Relaxed point defects in Ti2SiNi3 (P63/mmc)

Each is one defect in a periodic cell, named by the atoms that it adds and removes. Nearby atoms may have rearranged, and its site needn't be the most stable one. Unless it was free, the lattice is the bulk crystal's, which may come from another functional.

One Ti vacancy (Ni48Si16Ti31, net moment 21 μB), relaxed in r2SCAN:
95
Lattice="4.7943 8.304 0 4.7943 -8.304 0 0 0 -14.923" pbc="T T T"
Si 2.398 -4.153 -14.92
Si 0 0.001 -14.92
Si 2.396 4.151 -14.92
Ti 4.794 -2.707 -14.436
Ti 2.45 1.353 -14.436
Ti 7.139 1.353 -14.436
Ti 4.794 5.536 -14.44
Ni 4.794 -6.895 -13.063
Ni 3.617 -4.856 -13.063
Ni 5.972 -4.856 -13.063
Ni 2.406 -2.745 -13.062
Ni 7.183 -2.745 -13.062
Ni 1.222 -0.696 -13.062
Ni 8.366 -0.696 -13.062
Ni 3.611 3.441 -13.062
Ni 5.977 3.441 -13.062
Ni 3.578 -0.702 -13.044
Ni 6.01 -0.702 -13.044
Ni 4.794 1.404 -13.044
Ti 4.794 -3.006 -11.555
Ti 2.191 1.503 -11.555
Ti 7.398 1.503 -11.555
Ti 4.794 5.536 -11.618
Si 4.794 0 -11.2
Si 2.439 4.176 -11.176
Si 7.15 4.176 -11.176
Si 4.794 8.256 -11.176
Ti 2.416 -1.373 -10.792
Ti 7.172 -1.373 -10.792
Ti 4.794 2.746 -10.792
Ni 3.601 -3.436 -9.307
Ni 5.987 -3.436 -9.307
Ni 4.794 -1.407 -9.342
Ni 1.222 0.685 -9.307
Ni 3.576 0.704 -9.342
Ni 6.013 0.704 -9.342
Ni 8.367 0.685 -9.307
Ni 2.415 2.751 -9.307
Ni 7.174 2.751 -9.307
Ni 3.621 4.859 -9.306
Ni 5.968 4.859 -9.306
Ni 4.794 6.891 -9.306
Ti 4.794 -5.536 -8.162
Ti 2.395 -1.385 -7.939
Ti 7.193 -1.385 -7.939
Ti 4.794 2.77 -7.939
Si 4.794 0 -7.472
Si 2.406 4.157 -7.448
Si 7.183 4.157 -7.448
Si 4.794 8.294 -7.448
Ti 4.794 -2.809 -6.994
Ti 2.362 1.404 -6.994
Ti 7.227 1.404 -6.994
Ti 4.794 5.536 -6.97
Ni 4.794 -6.89 -5.617
Ni 3.622 -4.859 -5.617
Ni 5.967 -4.859 -5.617
Ni 2.401 -2.744 -5.595
Ni 7.187 -2.744 -5.595
Ni 1.222 -0.701 -5.595
Ni 3.578 -0.702 -5.608
Ni 6.011 -0.702 -5.608
Ni 8.367 -0.701 -5.595
Ni 4.794 1.405 -5.608
Ni 3.615 3.444 -5.595
Ni 5.974 3.444 -5.595
Ti 4.794 -2.754 -4.173
Ti 2.409 1.377 -4.173
Ti 7.179 1.377 -4.173
Ti 4.794 5.536 -4.185
Si 4.794 -8.292 -3.735
Si 2.407 -4.158 -3.735
Si 7.181 -4.158 -3.735
Si 4.794 0 -3.73
Ti 4.794 -5.536 -3.28
Ti 2.398 -1.384 -3.277
Ti 7.191 -1.384 -3.277
Ti 4.794 2.767 -3.277
Ni 3.618 -3.453 -1.855
Ni 5.971 -3.453 -1.855
Ni 4.794 -1.41 -1.858
Ni 1.215 0.708 -1.855
Ni 3.573 0.705 -1.858
Ni 6.015 0.705 -1.858
Ni 8.373 0.708 -1.855
Ni 2.392 2.745 -1.855
Ni 7.197 2.745 -1.855
Ni 3.615 4.855 -1.864
Ni 5.974 4.855 -1.864
Ni 4.794 6.898 -1.864
Ti 2.389 -1.388 -0.48
Ti 7.199 -1.388 -0.48
Ti 4.794 2.777 -0.48
Ti 4.794 -5.536 -0.422
Si 4.794 0 -0.004

One Ni vacancy (Ni47Si16Ti32, net moment 24.5 μB), relaxed in r2SCAN:
95
Lattice="4.7943 8.304 0 4.7943 -8.304 0 0 0 -14.923" pbc="T T T"
Si 4.794 -8.294 -14.896
Si 2.401 -4.155 -14.914
Si 7.188 -4.155 -14.914
Ti 4.794 -2.761 -14.457
Ti 2.417 1.391 -14.482
Ti 7.171 1.391 -14.482
Ti 4.794 5.546 -14.463
Ni 3.625 -4.939 -13.058
Ni 5.963 -4.939 -13.058
Ni 2.395 -2.747 -13.058
Ni 7.193 -2.747 -13.058
Ni 1.215 -0.657 -13.058
Ni 3.569 -0.697 -13.058
Ni 6.019 -0.697 -13.058
Ni 8.373 -0.657 -13.058
Ni 4.794 1.406 -13.058
Ni 3.611 3.442 -13.058
Ni 5.977 3.442 -13.058
Ti 4.794 -2.761 -11.658
Ti 4.794 5.546 -11.653
Ti 2.417 1.391 -11.633
Ti 7.171 1.391 -11.633
Si 4.794 -8.294 -11.22
Si 2.401 -4.155 -11.202
Si 7.188 -4.155 -11.202
Si 4.794 -0.003 -11.193
Ti 4.794 -5.506 -10.769
Ti 2.387 -1.391 -10.753
Ti 7.202 -1.391 -10.753
Ti 4.794 2.775 -10.737
Ni 3.616 -3.452 -9.332
Ni 5.973 -3.452 -9.332
Ni 4.794 -1.409 -9.333
Ni 1.214 0.711 -9.336
Ni 3.574 0.703 -9.332
Ni 6.014 0.703 -9.332
Ni 8.374 0.711 -9.336
Ni 2.401 2.749 -9.322
Ni 7.188 2.749 -9.322
Ni 3.615 4.858 -9.33
Ni 5.973 4.858 -9.33
Ni 4.794 6.903 -9.34
Ti 4.794 -5.54 -7.932
Ti 2.398 -1.38 -7.932
Ti 7.191 -1.38 -7.932
Ti 4.794 2.766 -7.923
Si 2.396 -4.146 -7.46
Si 7.192 -4.146 -7.46
Si 4.794 -0.003 -7.463
Si 4.794 8.299 -7.464
Ti 4.794 -2.769 -7.004
Ti 2.397 1.384 -7.007
Ti 7.192 1.384 -7.007
Ti 4.794 5.539 -7
Ni 4.794 -6.895 -5.596
Ni 3.616 -4.854 -5.596
Ni 5.973 -4.854 -5.596
Ni 2.396 -2.742 -5.596
Ni 7.193 -2.742 -5.596
Ni 1.221 -0.699 -5.596
Ni 3.575 -0.702 -5.596
Ni 6.013 -0.702 -5.596
Ni 8.368 -0.699 -5.596
Ni 4.794 1.406 -5.596
Ni 3.616 3.448 -5.596
Ni 5.973 3.448 -5.596
Ti 4.794 -2.769 -4.189
Ti 2.397 1.384 -4.186
Ti 7.192 1.384 -4.186
Ti 4.794 5.539 -4.192
Si 2.396 -4.146 -3.732
Si 7.192 -4.146 -3.732
Si 4.794 -0.003 -3.73
Si 4.794 8.299 -3.728
Ti 4.794 -5.54 -3.26
Ti 2.398 -1.38 -3.26
Ti 7.191 -1.38 -3.26
Ti 4.794 2.766 -3.27
Ni 3.616 -3.452 -1.861
Ni 5.973 -3.452 -1.861
Ni 4.794 -1.409 -1.859
Ni 1.214 0.711 -1.856
Ni 3.574 0.703 -1.86
Ni 6.014 0.703 -1.86
Ni 8.374 0.711 -1.856
Ni 2.401 2.749 -1.871
Ni 7.188 2.749 -1.871
Ni 3.615 4.858 -1.862
Ni 5.973 4.858 -1.862
Ni 4.794 6.903 -1.853
Ti 4.794 2.775 -0.456
Ti 4.794 -5.506 -0.423
Ti 2.387 -1.391 -0.439
Ti 7.202 -1.391 -0.439
Si 4.794 -0.003 0.001

One Si vacancy (Ni48Si15Ti32, net moment 24.1 μB), relaxed in r2SCAN:
95
Lattice="4.7943 8.304 0 4.7943 -8.304 0 0 0 -14.923" pbc="T T T"
Ti 2.421 1.398 -14.455
Ti 7.168 1.398 -14.455
Ti 4.794 5.508 -14.455
Ti 4.794 -2.768 -14.446
Ni 4.794 -6.937 -13.193
Ni 1.184 -0.683 -13.193
Ni 8.405 -0.683 -13.193
Ni 3.612 -4.874 -13.077
Ni 5.976 -4.874 -13.077
Ni 2.379 -2.739 -13.077
Ni 7.209 -2.739 -13.077
Ni 3.561 -0.691 -13.077
Ni 6.027 -0.691 -13.077
Ni 4.794 1.408 -13.062
Ni 3.617 3.448 -13.062
Ni 5.972 3.448 -13.062
Ti 4.794 -2.768 -11.648
Ti 2.398 1.385 -11.636
Ti 7.19 1.385 -11.636
Ti 4.794 5.535 -11.636
Si 2.402 -4.149 -11.198
Si 7.187 -4.149 -11.198
Si 0 0 -11.227
Si 4.794 -0.006 -11.198
Ti 4.794 -5.544 -10.804
Ti 2.39 -1.38 -10.804
Ti 7.199 -1.38 -10.804
Ti 4.794 2.768 -10.75
Ni 3.616 -3.448 -9.327
Ni 5.973 -3.448 -9.327
Ni 4.794 -1.407 -9.327
Ni 1.217 0.702 -9.332
Ni 3.574 0.702 -9.323
Ni 6.014 0.702 -9.323
Ni 8.372 0.702 -9.332
Ni 2.395 2.745 -9.323
Ni 7.194 2.745 -9.323
Ni 3.615 4.858 -9.323
Ni 5.974 4.858 -9.323
Ni 4.794 6.899 -9.332
Ti 4.794 -5.536 -7.949
Ti 2.397 -1.384 -7.949
Ti 7.191 -1.384 -7.949
Ti 4.794 2.768 -7.945
Si 2.397 -4.152 -7.462
Si 0 0 -7.462
Si 4.794 0 -7.462
Si 2.397 4.152 -7.462
Ti 4.794 -2.768 -6.978
Ti 2.397 1.384 -6.974
Ti 7.191 1.384 -6.974
Ti 4.794 5.536 -6.974
Ni 4.794 -6.899 -5.591
Ni 3.615 -4.858 -5.6
Ni 5.974 -4.858 -5.6
Ni 2.395 -2.745 -5.6
Ni 7.194 -2.745 -5.6
Ni 1.217 -0.702 -5.591
Ni 3.574 -0.702 -5.6
Ni 6.014 -0.702 -5.6
Ni 8.372 -0.702 -5.591
Ni 4.794 1.407 -5.596
Ni 3.616 3.448 -5.596
Ni 5.973 3.448 -5.596
Ti 4.794 -2.768 -4.173
Ti 2.39 1.38 -4.119
Ti 7.199 1.38 -4.119
Ti 4.794 5.544 -4.119
Si 0 0 -3.696
Si 4.794 0.006 -3.725
Si 2.402 4.149 -3.725
Si 7.187 4.149 -3.725
Ti 4.794 -5.535 -3.287
Ti 2.398 -1.385 -3.287
Ti 7.19 -1.385 -3.287
Ti 4.794 2.768 -3.275
Ni 3.617 -3.448 -1.861
Ni 5.972 -3.448 -1.861
Ni 4.794 -1.408 -1.861
Ni 3.561 0.691 -1.846
Ni 6.027 0.691 -1.846
Ni 2.379 2.739 -1.846
Ni 7.209 2.739 -1.846
Ni 3.612 4.874 -1.846
Ni 5.976 4.874 -1.846
Ni 1.184 0.683 -1.73
Ni 8.405 0.683 -1.73
Ni 4.794 6.937 -1.73
Ti 4.794 -5.508 -0.468
Ti 2.421 -1.398 -0.468
Ti 7.168 -1.398 -0.468
Ti 4.794 2.768 -0.477
Si 2.397 -4.152 0
Si 4.794 0 0
Si 2.397 4.152 0
